Relaxed structures from a DFT study of F at the Σ5 (310)[001] symmetric tilt grain boundary in fcc Rh

They can include metastable forms and reference structures, such as a clean host or a free molecule. Learned potentials proposed many of the starting structures, and made any amorphous part.

A periodic cell (FRh152), relaxed in r2SCAN with the first 24 atoms held:
153
Lattice="7.6012 6.0093 0 -7.6012 6.0093 0 0 0 23.541" pbc="T T T"
Rh -1.9 2.79 0.584
Rh 1.9 2.79 0.584
Rh -1.9 8.799 0.584
Rh 1.9 8.799 0.584
Rh 0 0.885 0.99
Rh -3.801 6.894 0.99
Rh 0 6.894 0.99
Rh 3.801 6.894 0.99
Rh -5.701 5.105 1.767
Rh -1.9 5.105 1.767
Rh 1.9 5.105 1.767
Rh 5.701 5.105 1.767
Rh -1.9 2.1 21.774
Rh 1.9 2.1 21.774
Rh -1.9 8.109 21.774
Rh 1.9 8.109 21.774
Rh -3.8 3.89 22.551
Rh 0 3.889 22.551
Rh 3.8 3.89 22.551
Rh 0 9.899 22.551
Rh -5.701 5.795 22.957
Rh -1.9 5.795 22.957
Rh 1.9 5.794 22.957
Rh 5.701 5.795 22.957
Rh -3.796 3.296 2.247
Rh 0.006 3.29 2.258
Rh 3.805 3.29 2.264
Rh 0.004 9.3 2.255
Rh -1.889 1.493 2.841
Rh -5.692 7.502 2.846
Rh -1.897 7.499 2.846
Rh 1.904 7.496 2.853
Rh -3.797 5.68 3.474
Rh 0.008 5.679 3.476
Rh 3.812 5.681 3.475
Rh 0.012 11.692 3.474
Rh -1.887 3.874 4.095
Rh 1.911 3.87 4.103
Rh -1.888 9.883 4.096
Rh 1.913 9.879 4.091
Rh 3.828 8.097 4.647
Rh 0.025 2.072 4.679
Rh -3.792 8.078 4.677
Rh 0.002 8.084 4.67
Rh -1.896 6.285 5.248
Rh 1.909 6.288 5.248
Rh 5.728 6.294 5.243
Rh -5.689 6.289 5.255
Rh -3.794 4.477 5.868
Rh 0.013 4.468 5.869
Rh 3.816 4.475 5.862
Rh 0.024 10.485 5.862
Rh -1.875 2.654 6.482
Rh 1.921 2.665 6.519
Rh -1.875 8.66 6.478
Rh 1.927 8.677 6.463
Rh 3.811 6.887 7.002
Rh 0.034 0.876 7.094
Rh -3.787 6.877 7.092
Rh 0.006 6.864 7.056
Rh 1.917 5.048 7.643
Rh -1.9 5.069 7.629
Rh 5.732 5.084 7.615
Rh -5.681 5.088 7.665
Rh 3.843 3.253 8.22
Rh 0.033 9.234 8.218
Rh -3.784 3.23 8.251
Rh -0.015 3.313 8.251
Rh -1.891 7.429 8.925
Rh 1.889 7.409 8.873
Rh 5.765 7.453 8.915
Rh -5.561 7.42 8.959
Rh 3.832 5.804 9.313
Rh 0.012 5.651 9.437
Rh -3.759 5.615 9.489
Rh 0.01 11.672 9.467
Rh -1.707 9.798 9.939
Rh 1.91 9.768 9.929
Rh -1.922 3.806 9.961
F 0.9 2.871 10.205
Rh 3.459 3.761 10.661
Rh 0.042 7.987 10.823
Rh 3.794 8.038 10.788
Rh 1.934 5.941 11.124
Rh -5.723 5.928 11.187
Rh -1.804 6.048 11.191
Rh 5.561 6.013 11.169
Rh -0.098 1.533 11.722
Rh -3.814 7.519 11.687
Rh -1.917 9.31 12.346
Rh 1.887 9.278 12.338
Rh -1.964 3.304 12.357
Rh 1.8 3.409 12.389
Rh -3.826 5.121 12.85
Rh -0.034 11.154 12.84
Rh -0.051 5.191 12.862
Rh 3.764 5.211 12.876
Rh -5.739 6.973 13.508
Rh -1.931 6.971 13.515
Rh 1.861 6.956 13.475
Rh 5.667 6.97 13.508
Rh -0.03 8.76 14.032
Rh -0.057 2.783 14.099
Rh 3.762 8.738 14.066
Rh -3.846 8.789 14.082
Rh -5.726 4.54 14.652
Rh -1.939 4.553 14.669
Rh 1.856 4.558 14.7
Rh 5.675 4.558 14.667
Rh -0.022 0.352 15.27
Rh -3.835 6.364 15.263
Rh -0.031 6.359 15.274
Rh 3.768 6.351 15.282
Rh -1.943 2.142 15.903
Rh 1.873 2.148 15.896
Rh -1.928 8.166 15.88
Rh 1.873 8.15 15.867
Rh -3.828 3.943 16.471
Rh -0.032 3.941 16.493
Rh 3.775 3.945 16.488
Rh -0.021 9.949 16.463
Rh -5.724 5.733 17.046
Rh -1.919 5.736 17.058
Rh 1.873 5.73 17.074
Rh 5.671 5.729 17.057
Rh -0.024 1.525 17.666
Rh -3.819 7.535 17.666
Rh -0.02 7.539 17.663
Rh 3.774 7.54 17.675
Rh -1.918 3.333 18.292
Rh 1.883 3.328 18.296
Rh -1.919 9.339 18.287
Rh 1.88 9.338 18.281
Rh -3.818 5.119 18.861
Rh -0.015 5.13 18.878
Rh 3.782 5.127 18.879
Rh -0.019 11.128 18.858
Rh -5.716 6.909 19.437
Rh -1.918 6.913 19.441
Rh 1.883 6.92 19.448
Rh 5.685 6.913 19.441
Rh -0.009 2.706 20.068
Rh -3.811 8.715 20.068
Rh -0.012 8.717 20.067
Rh 3.789 8.719 20.07
Rh -5.71 4.516 20.691
Rh -1.905 4.515 20.695
Rh 1.893 4.519 20.696
Rh 5.692 4.516 20.692
Rh -0.004 0.301 21.276
Rh -3.806 6.311 21.277
Rh -0.007 6.315 21.287
Rh 3.796 6.315 21.286

A periodic cell (FRh151), relaxed in r2SCAN with the first 24 atoms held:
152
Lattice="7.6012 6.0093 0 -7.6012 6.0093 0 0 0 23.541" pbc="T T T"
Rh -1.9 2.79 0.584
Rh 1.9 2.79 0.584
Rh -1.9 8.799 0.584
Rh 1.9 8.799 0.584
Rh 0 0.885 0.99
Rh -3.801 6.894 0.99
Rh 0 6.894 0.99
Rh 3.801 6.894 0.99
Rh -5.701 5.105 1.767
Rh -1.9 5.105 1.767
Rh 1.9 5.105 1.767
Rh 5.701 5.105 1.767
Rh -1.9 2.1 21.774
Rh 1.9 2.1 21.774
Rh -1.9 8.109 21.774
Rh 1.9 8.109 21.774
Rh -3.8 3.89 22.551
Rh 0 3.889 22.551
Rh 3.8 3.89 22.551
Rh 0 9.899 22.551
Rh -5.701 5.795 22.957
Rh -1.9 5.795 22.957
Rh 1.9 5.794 22.957
Rh 5.701 5.795 22.957
Rh -3.8 3.294 2.269
Rh -0.001 3.292 2.268
Rh 3.801 3.293 2.268
Rh 0.002 9.305 2.268
Rh -1.895 1.502 2.857
Rh -5.694 7.507 2.854
Rh -1.901 7.506 2.852
Rh 1.896 7.512 2.86
Rh -3.799 5.686 3.484
Rh -0.001 5.691 3.48
Rh 3.802 5.69 3.503
Rh -0.002 11.703 3.479
Rh -1.899 3.881 4.11
Rh 1.894 3.889 4.105
Rh -1.892 9.893 4.104
Rh 1.9 9.894 4.111
Rh 0.019 2.091 4.709
Rh -3.797 8.094 4.704
Rh -0.006 8.099 4.692
Rh 3.801 8.109 4.697
Rh -5.7 6.289 5.258
Rh -1.902 6.297 5.263
Rh 1.892 6.312 5.259
Rh 5.709 6.316 5.258
Rh 3.814 4.533 5.83
Rh -3.803 4.494 5.893
Rh -0.007 4.499 5.883
Rh -0.002 10.504 5.885
Rh 1.856 2.64 6.489
Rh -1.901 2.685 6.518
Rh -1.871 8.667 6.495
Rh 1.895 8.695 6.515
Rh -0.011 0.881 7.091
Rh -3.798 6.876 7.089
Rh 0.001 6.891 7.089
Rh 3.798 6.895 7.099
Rh -5.711 5.101 7.665
Rh -1.902 5.101 7.667
Rh 1.865 5.147 7.673
Rh 5.708 5.121 7.661
F 3.581 3.455 7.768
Rh -3.805 3.3 8.296
Rh 0.02 3.293 8.303
Rh -0.035 9.303 8.297
Rh -5.704 7.487 8.948
Rh -1.932 7.506 8.928
Rh 1.887 7.5 8.93
Rh 5.701 7.493 8.931
Rh -3.806 5.715 9.504
Rh -0.007 5.696 9.515
Rh 3.796 5.71 9.512
Rh -0.016 11.693 9.511
Rh -1.966 9.879 9.947
Rh -1.899 3.888 10.002
Rh 1.921 3.881 9.978
Rh 1.889 9.896 9.998
Rh -0.011 2.092 10.817
Rh -3.808 8.081 10.825
Rh -0.009 8.113 10.803
Rh 3.796 8.1 10.801
Rh -5.719 6.196 11.19
Rh -1.896 6.204 11.186
Rh 1.898 6.202 11.185
Rh 5.687 6.187 11.185
Rh 1.898 3.248 12.337
Rh -1.913 9.263 12.326
Rh -1.909 3.239 12.357
Rh 1.896 9.248 12.354
Rh -3.809 5.136 12.765
Rh -0.008 5.14 12.768
Rh 3.788 5.141 12.764
Rh -0.01 11.148 12.769
Rh -5.708 6.934 13.528
Rh -1.907 6.936 13.525
Rh 1.892 6.93 13.532
Rh 5.694 6.93 13.529
Rh -0.003 2.726 14.029
Rh -3.806 8.736 14.023
Rh -0.011 8.736 14.025
Rh 3.795 8.736 14.038
Rh -5.709 4.522 14.623
Rh -1.906 4.524 14.624
Rh 1.894 4.521 14.622
Rh 5.692 4.521 14.62
Rh -0.004 0.326 15.248
Rh -3.806 6.336 15.244
Rh -0.007 6.336 15.248
Rh 3.796 6.334 15.249
Rh -1.903 2.129 15.876
Rh 1.9 2.131 15.875
Rh -1.905 8.139 15.875
Rh 1.895 8.139 15.876
Rh -3.804 3.924 16.455
Rh -0.003 3.922 16.454
Rh 3.797 3.922 16.453
Rh -0.004 9.932 16.453
Rh -5.706 5.714 17.03
Rh -1.906 5.714 17.031
Rh 1.895 5.714 17.029
Rh 5.696 5.713 17.029
Rh -0.003 1.512 17.652
Rh -3.804 7.521 17.653
Rh -0.005 7.521 17.652
Rh 3.796 7.522 17.651
Rh -1.903 3.319 18.277
Rh 1.898 3.32 18.276
Rh -1.903 9.329 18.276
Rh 1.897 9.329 18.276
Rh -3.805 5.109 18.853
Rh -0.004 5.11 18.853
Rh 3.796 5.109 18.852
Rh -0.003 11.119 18.852
Rh -5.705 6.904 19.428
Rh -1.905 6.904 19.428
Rh 1.895 6.903 19.427
Rh 5.696 6.903 19.427
Rh -0.002 2.698 20.058
Rh -3.803 8.707 20.058
Rh -0.002 8.707 20.057
Rh 3.798 8.707 20.058
Rh -5.701 4.512 20.687
Rh -1.901 4.511 20.687
Rh 1.899 4.511 20.687
Rh 5.701 4.511 20.686
Rh -0.001 0.297 21.272
Rh -3.801 6.307 21.272
Rh -0.001 6.307 21.272
Rh 3.8 6.304 21.27

A slab (FRh152), relaxed in r2SCAN with the first 24 atoms held:
153
Lattice="7.6012 6.0093 0 -7.6012 6.0093 0 0 0 35.29" pbc="T T F"
Rh -1.902 2.07 15.888
Rh 1.899 2.069 15.888
Rh -1.902 8.079 15.888
Rh 1.899 8.079 15.888
Rh -3.802 3.863 16.633
Rh -0.002 3.863 16.633
Rh 3.799 3.863 16.633
Rh -0.002 9.872 16.633
Rh -5.702 5.768 17.058
Rh -1.902 5.768 17.058
Rh 1.899 5.768 17.058
Rh 5.699 5.768 17.058
Rh -1.902 2.848 18.229
Rh 1.899 2.848 18.229
Rh -1.902 8.857 18.229
Rh 1.899 8.857 18.229
Rh -0.002 0.94 18.611
Rh -3.802 6.949 18.611
Rh -0.002 6.949 18.611
Rh 3.799 6.949 18.611
Rh -5.702 5.164 19.42
Rh -1.902 5.164 19.42
Rh 1.899 5.164 19.42
Rh 5.699 5.164 19.42
Rh -1.905 3.291 6.494
Rh 1.895 3.291 6.494
Rh -1.905 9.3 6.494
Rh 1.895 9.301 6.494
Rh -3.805 5.057 7.042
Rh -0.005 5.057 7.042
Rh 3.796 5.057 7.042
Rh -0.005 11.066 7.042
Rh -5.705 6.87 7.572
Rh -1.904 6.87 7.572
Rh 1.896 6.87 7.572
Rh 5.697 6.87 7.572
Rh -0.005 2.652 8.118
Rh -3.806 8.661 8.118
Rh -0.005 8.661 8.118
Rh 3.795 8.661 8.118
Rh -1.905 4.494 8.758
Rh 1.895 4.494 8.758
Rh -1.905 10.503 8.758
Rh 1.895 10.503 8.758
Rh -0.004 0.302 9.364
Rh -3.804 6.311 9.364
Rh -0.004 6.311 9.364
Rh 3.797 6.311 9.364
Rh -1.904 2.077 9.945
Rh 1.897 2.077 9.945
Rh -1.904 8.086 9.945
Rh 1.897 8.086 9.945
Rh -3.804 3.882 10.554
Rh -0.004 3.882 10.554
Rh 3.797 3.882 10.554
Rh -0.004 9.891 10.554
Rh -5.704 5.674 11.14
Rh -1.903 5.674 11.14
Rh 1.897 5.675 11.14
Rh 5.698 5.674 11.14
Rh -0.003 1.472 11.761
Rh -3.804 7.481 11.761
Rh -0.003 7.481 11.761
Rh 3.798 7.481 11.761
Rh -1.903 3.264 12.36
Rh 1.898 3.264 12.36
Rh -1.903 9.273 12.36
Rh 1.898 9.274 12.36
Rh -3.803 5.068 12.95
Rh -0.003 5.068 12.95
Rh 3.798 5.068 12.95
Rh -0.003 11.078 12.95
Rh -5.704 6.869 13.542
Rh -1.904 6.869 13.543
Rh 1.897 6.869 13.543
Rh 5.698 6.869 13.543
Rh -0.003 2.663 14.161
Rh -3.803 8.672 14.161
Rh -0.003 8.672 14.161
Rh 3.798 8.672 14.161
Rh -1.902 4.474 14.779
Rh 1.899 4.474 14.779
Rh -1.902 10.483 14.779
Rh 1.899 10.483 14.779
Rh -0.001 0.262 15.371
Rh -3.802 6.271 15.371
Rh -0.001 6.271 15.371
Rh 3.799 6.271 15.371
Rh -3.8 3.355 19.918
Rh -0.001 3.356 19.915
Rh 3.799 3.355 19.918
Rh -0.001 9.364 19.919
Rh -1.902 1.559 20.498
Rh 1.899 1.559 20.498
Rh -1.906 7.57 20.499
Rh 1.902 7.57 20.499
Rh -3.803 5.757 21.129
Rh -0.003 5.765 21.115
Rh 3.797 5.757 21.128
Rh -0.003 11.767 21.125
Rh -1.905 9.96 21.749
Rh 1.898 9.96 21.749
Rh -1.898 3.952 21.752
Rh 1.891 3.951 21.751
Rh -0.003 2.148 22.332
Rh -3.807 8.161 22.338
Rh -0.003 8.158 22.335
Rh 3.801 8.161 22.338
Rh -5.704 6.358 22.925
Rh -1.905 6.36 22.93
Rh 1.899 6.36 22.929
Rh 5.699 6.357 22.925
Rh -3.801 4.566 23.527
Rh -0.003 4.568 23.514
Rh 3.794 4.567 23.527
Rh -0.003 10.573 23.525
Rh -1.901 2.76 24.148
Rh 1.894 2.76 24.149
Rh -1.907 8.765 24.147
Rh 1.9 8.765 24.147
Rh -0.005 0.969 24.726
Rh -3.803 6.97 24.741
Rh -0.005 6.976 24.735
Rh 3.795 6.969 24.741
Rh -5.707 5.168 25.338
Rh -1.894 5.168 25.335
Rh 1.885 5.168 25.333
Rh 5.699 5.169 25.339
Rh -3.807 3.404 25.922
Rh 3.799 3.404 25.921
Rh -0.004 9.395 25.918
Rh -0.005 3.371 25.967
Rh -1.919 1.583 26.519
Rh 1.908 1.584 26.519
Rh -1.909 7.576 26.532
Rh 1.899 7.575 26.533
Rh -0.004 11.753 27.121
Rh -3.848 5.75 27.215
Rh -0.005 5.748 27.169
Rh 3.835 5.751 27.216
Rh -1.926 3.972 27.711
Rh 1.917 3.972 27.71
Rh -1.899 9.951 27.709
Rh 1.89 9.95 27.708
Rh -0.006 2.199 28.241
Rh -0.005 8.15 28.246
Rh -3.802 8.154 28.246
Rh 3.793 8.154 28.246
Rh -5.738 6.369 28.807
Rh -1.905 6.385 28.799
Rh 1.893 6.385 28.8
Rh 5.729 6.367 28.807
F -0.006 0.854 29.997

A slab (FRh151), relaxed in r2SCAN with the first 24 atoms held:
152
Lattice="7.6012 6.0093 0 -7.6012 6.0093 0 0 0 35.29" pbc="T T F"
Rh -1.902 2.07 15.888
Rh 1.899 2.069 15.888
Rh -1.902 8.079 15.888
Rh 1.899 8.079 15.888
Rh -3.802 3.863 16.633
Rh -0.002 3.863 16.633
Rh 3.799 3.863 16.633
Rh -0.002 9.872 16.633
Rh -5.702 5.768 17.058
Rh -1.902 5.768 17.058
Rh 1.899 5.768 17.058
Rh 5.699 5.768 17.058
Rh -1.902 2.848 18.229
Rh 1.899 2.848 18.229
Rh -1.902 8.857 18.229
Rh 1.899 8.857 18.229
Rh -0.002 0.94 18.611
Rh -3.802 6.949 18.611
Rh -0.002 6.949 18.611
Rh 3.799 6.949 18.611
Rh -5.702 5.164 19.42
Rh -1.902 5.164 19.42
Rh 1.899 5.164 19.42
Rh 5.699 5.164 19.42
Rh -1.906 3.291 6.494
Rh 1.895 3.291 6.494
Rh -1.906 9.3 6.494
Rh 1.895 9.3 6.494
Rh -3.805 5.057 7.042
Rh -0.005 5.057 7.042
Rh 3.796 5.057 7.043
Rh -0.005 11.066 7.042
Rh -5.705 6.87 7.573
Rh -1.905 6.87 7.573
Rh 1.896 6.87 7.573
Rh 5.697 6.87 7.573
Rh -0.006 2.652 8.119
Rh -3.806 8.661 8.119
Rh -0.005 8.661 8.119
Rh 3.795 8.661 8.119
Rh -1.906 4.493 8.758
Rh 1.895 4.493 8.758
Rh -1.906 10.503 8.758
Rh 1.895 10.503 8.758
Rh -0.004 0.302 9.365
Rh -3.805 6.311 9.364
Rh -0.004 6.311 9.364
Rh 3.797 6.311 9.365
Rh -1.904 2.077 9.946
Rh 1.897 2.077 9.946
Rh -1.904 8.086 9.946
Rh 1.897 8.086 9.946
Rh -3.805 3.882 10.555
Rh -0.004 3.882 10.555
Rh 3.797 3.882 10.555
Rh -0.004 9.891 10.555
Rh -5.704 5.674 11.141
Rh -1.903 5.674 11.141
Rh 1.897 5.674 11.141
Rh 5.698 5.674 11.141
Rh -0.003 1.472 11.761
Rh -3.804 7.481 11.761
Rh -0.003 7.481 11.761
Rh 3.797 7.481 11.761
Rh -1.903 3.264 12.36
Rh 1.898 3.264 12.361
Rh -1.903 9.273 12.361
Rh 1.898 9.273 12.361
Rh -3.803 5.068 12.95
Rh -0.003 5.068 12.95
Rh 3.798 5.068 12.95
Rh -0.003 11.077 12.95
Rh -5.704 6.869 13.543
Rh -1.904 6.869 13.543
Rh 1.897 6.869 13.543
Rh 5.698 6.869 13.543
Rh -0.003 2.662 14.161
Rh -3.803 8.672 14.161
Rh -0.003 8.672 14.162
Rh 3.798 8.671 14.161
Rh -1.902 4.474 14.779
Rh 1.899 4.473 14.779
Rh -1.902 10.483 14.779
Rh 1.899 10.483 14.779
Rh -0.001 0.262 15.371
Rh -3.802 6.271 15.371
Rh -0.001 6.271 15.371
Rh 3.799 6.271 15.371
Rh -3.804 3.358 19.917
Rh 0.001 3.358 19.916
Rh 3.799 3.353 19.918
Rh 0 9.363 19.918
Rh -1.902 1.563 20.486
Rh 1.898 1.558 20.495
Rh -1.902 7.571 20.495
Rh 1.9 7.567 20.496
Rh -3.803 5.758 21.123
Rh -0.002 5.758 21.124
Rh 3.803 5.755 21.13
Rh -0.009 11.765 21.13
Rh -1.904 3.951 21.744
Rh 1.9 3.951 21.748
Rh 1.895 9.96 21.749
Rh -1.904 9.953 21.767
Rh 0 2.151 22.333
Rh -3.803 8.157 22.336
Rh -0.003 8.158 22.335
Rh 3.795 8.16 22.333
Rh -5.703 6.363 22.92
Rh -1.902 6.359 22.919
Rh 1.897 6.363 22.92
Rh 5.699 6.359 22.905
Rh -3.805 4.565 23.521
Rh -0.002 4.564 23.521
Rh 3.788 4.569 23.543
Rh 0.006 10.579 23.542
Rh -1.903 2.758 24.137
Rh -1.904 8.771 24.138
Rh 1.898 2.749 24.151
Rh 1.896 8.759 24.152
Rh -0.01 0.965 24.719
Rh -3.796 6.97 24.738
Rh -0.013 6.969 24.736
Rh 3.803 6.975 24.72
Rh -5.699 5.179 25.328
Rh -1.904 5.172 25.343
Rh 1.893 5.18 25.329
Rh 5.697 5.161 25.379
Rh -3.803 3.39 25.915
Rh -0.006 3.39 25.915
Rh 3.789 3.39 25.913
Rh 0.002 9.4 25.912
Rh -1.905 1.568 26.513
Rh -1.905 7.556 26.529
Rh 1.932 1.589 26.554
Rh 1.857 7.596 26.555
Rh -3.779 5.744 27.165
Rh -0.032 5.745 27.164
Rh 3.786 5.756 27.152
Rh 0.006 11.766 27.152
Rh -1.905 3.931 27.659
Rh 1.872 3.963 27.707
Rh -1.904 9.984 27.699
Rh 1.92 9.971 27.706
Rh 0 2.145 28.235
Rh -3.8 8.143 28.244
Rh -0.011 8.145 28.245
Rh 3.791 8.154 28.236
Rh -5.699 6.362 28.778
Rh 1.889 6.362 28.779
Rh 5.696 6.424 28.789
F -1.9 8.628 29.433

A slab (FRh151), relaxed in r2SCAN with the first 24 atoms held:
152
Lattice="7.6012 6.0093 0 -7.6012 6.0093 0 0 0 35.29" pbc="T T F"
Rh -1.902 2.07 15.888
Rh 1.899 2.069 15.888
Rh -1.902 8.079 15.888
Rh 1.899 8.079 15.888
Rh -3.802 3.863 16.633
Rh -0.002 3.863 16.633
Rh 3.799 3.863 16.633
Rh -0.002 9.872 16.633
Rh -5.702 5.768 17.058
Rh -1.902 5.768 17.058
Rh 1.899 5.768 17.058
Rh 5.699 5.768 17.058
Rh -1.902 2.848 18.229
Rh 1.899 2.848 18.229
Rh -1.902 8.857 18.229
Rh 1.899 8.857 18.229
Rh -0.002 0.94 18.611
Rh -3.802 6.949 18.611
Rh -0.002 6.949 18.611
Rh 3.799 6.949 18.611
Rh -5.702 5.164 19.42
Rh -1.902 5.164 19.42
Rh 1.899 5.164 19.42
Rh 5.699 5.164 19.42
Rh -1.906 3.291 6.495
Rh 1.895 3.291 6.496
Rh -1.906 9.3 6.496
Rh 1.895 9.3 6.496
Rh -3.805 5.056 7.044
Rh -0.005 5.056 7.044
Rh 3.796 5.056 7.044
Rh -0.005 11.066 7.044
Rh -5.705 6.869 7.574
Rh -1.905 6.869 7.574
Rh 1.896 6.869 7.574
Rh 5.697 6.869 7.574
Rh -0.006 2.651 8.12
Rh -3.806 8.661 8.12
Rh -0.005 8.661 8.12
Rh 3.795 8.661 8.12
Rh -1.906 4.493 8.759
Rh 1.895 4.493 8.759
Rh -1.906 10.502 8.76
Rh 1.895 10.502 8.759
Rh -0.004 0.302 9.365
Rh -3.805 6.311 9.366
Rh -0.004 6.311 9.366
Rh 3.797 6.311 9.366
Rh -1.904 2.076 9.947
Rh 1.897 2.076 9.947
Rh -1.904 8.086 9.947
Rh 1.897 8.086 9.947
Rh -3.804 3.881 10.556
Rh -0.004 3.882 10.556
Rh 3.797 3.882 10.556
Rh -0.004 9.891 10.556
Rh -5.704 5.674 11.142
Rh -1.903 5.674 11.142
Rh 1.897 5.674 11.142
Rh 5.698 5.674 11.142
Rh -0.003 1.472 11.762
Rh -3.804 7.481 11.762
Rh -0.003 7.481 11.762
Rh 3.798 7.481 11.762
Rh -1.903 3.264 12.361
Rh 1.898 3.264 12.361
Rh -1.902 9.273 12.361
Rh 1.898 9.273 12.361
Rh -3.803 5.068 12.951
Rh -0.003 5.068 12.951
Rh 3.798 5.068 12.951
Rh -0.003 11.077 12.951
Rh -5.704 6.868 13.543
Rh -1.904 6.868 13.543
Rh 1.897 6.869 13.543
Rh 5.698 6.868 13.543
Rh -0.003 2.662 14.162
Rh -3.804 8.671 14.162
Rh -0.003 8.671 14.162
Rh 3.798 8.672 14.162
Rh -1.902 4.474 14.779
Rh 1.899 4.473 14.78
Rh -1.902 10.483 14.779
Rh 1.898 10.483 14.779
Rh -0.001 0.262 15.372
Rh -3.802 6.271 15.371
Rh -0.001 6.271 15.371
Rh 3.799 6.271 15.372
Rh -3.803 3.355 19.918
Rh 0.001 3.357 19.914
Rh 3.799 3.358 19.916
Rh -0.001 9.366 19.916
Rh -1.899 1.565 20.492
Rh 1.898 1.558 20.493
Rh -1.902 7.569 20.497
Rh 1.898 7.569 20.496
Rh -3.801 5.756 21.125
Rh -0.004 5.757 21.124
Rh 3.798 5.76 21.124
Rh -0.004 11.767 21.128
Rh 1.898 3.951 21.745
Rh -1.904 9.96 21.745
Rh 1.895 9.961 21.748
Rh -1.904 3.947 21.766
Rh -0.002 2.152 22.335
Rh -3.804 8.16 22.327
Rh -0.003 8.159 22.331
Rh 3.794 8.162 22.339
Rh -5.704 6.364 22.92
Rh -1.902 6.358 22.921
Rh 1.903 6.363 22.921
Rh 5.698 6.363 22.906
Rh -3.816 4.569 23.54
Rh 0.011 4.569 23.537
Rh 3.802 4.564 23.524
Rh -0.01 10.575 23.526
Rh -1.904 2.763 24.14
Rh 1.894 2.76 24.141
Rh -1.903 8.766 24.143
Rh 1.895 8.762 24.152
Rh -0.016 0.965 24.729
Rh -3.806 6.983 24.726
Rh -0.002 6.979 24.729
Rh 3.814 6.969 24.73
Rh -5.708 5.173 25.323
Rh -1.902 5.183 25.337
Rh 1.9 5.175 25.329
Rh 5.698 5.168 25.362
Rh -3.798 3.375 25.917
Rh -0.013 3.383 25.92
Rh 3.811 3.401 25.922
Rh -0.009 9.408 25.917
Rh 1.893 1.579 26.508
Rh -1.907 7.575 26.526
Rh 1.874 7.588 26.536
Rh -1.905 1.559 26.575
Rh -3.81 5.732 27.146
Rh -0.026 11.781 27.14
Rh -0.009 5.751 27.156
Rh 3.817 5.77 27.161
Rh -1.905 3.933 27.699
Rh 1.914 3.964 27.7
Rh -1.942 10.006 27.702
Rh 1.883 9.977 27.69
Rh 0.027 2.159 28.226
Rh -3.834 8.131 28.221
Rh 3.773 8.165 28.228
Rh 0.042 8.126 28.299
Rh -1.923 6.337 28.78
Rh -5.719 6.377 28.767
Rh 1.916 6.363 28.771
F -1.06 9.421 29.521
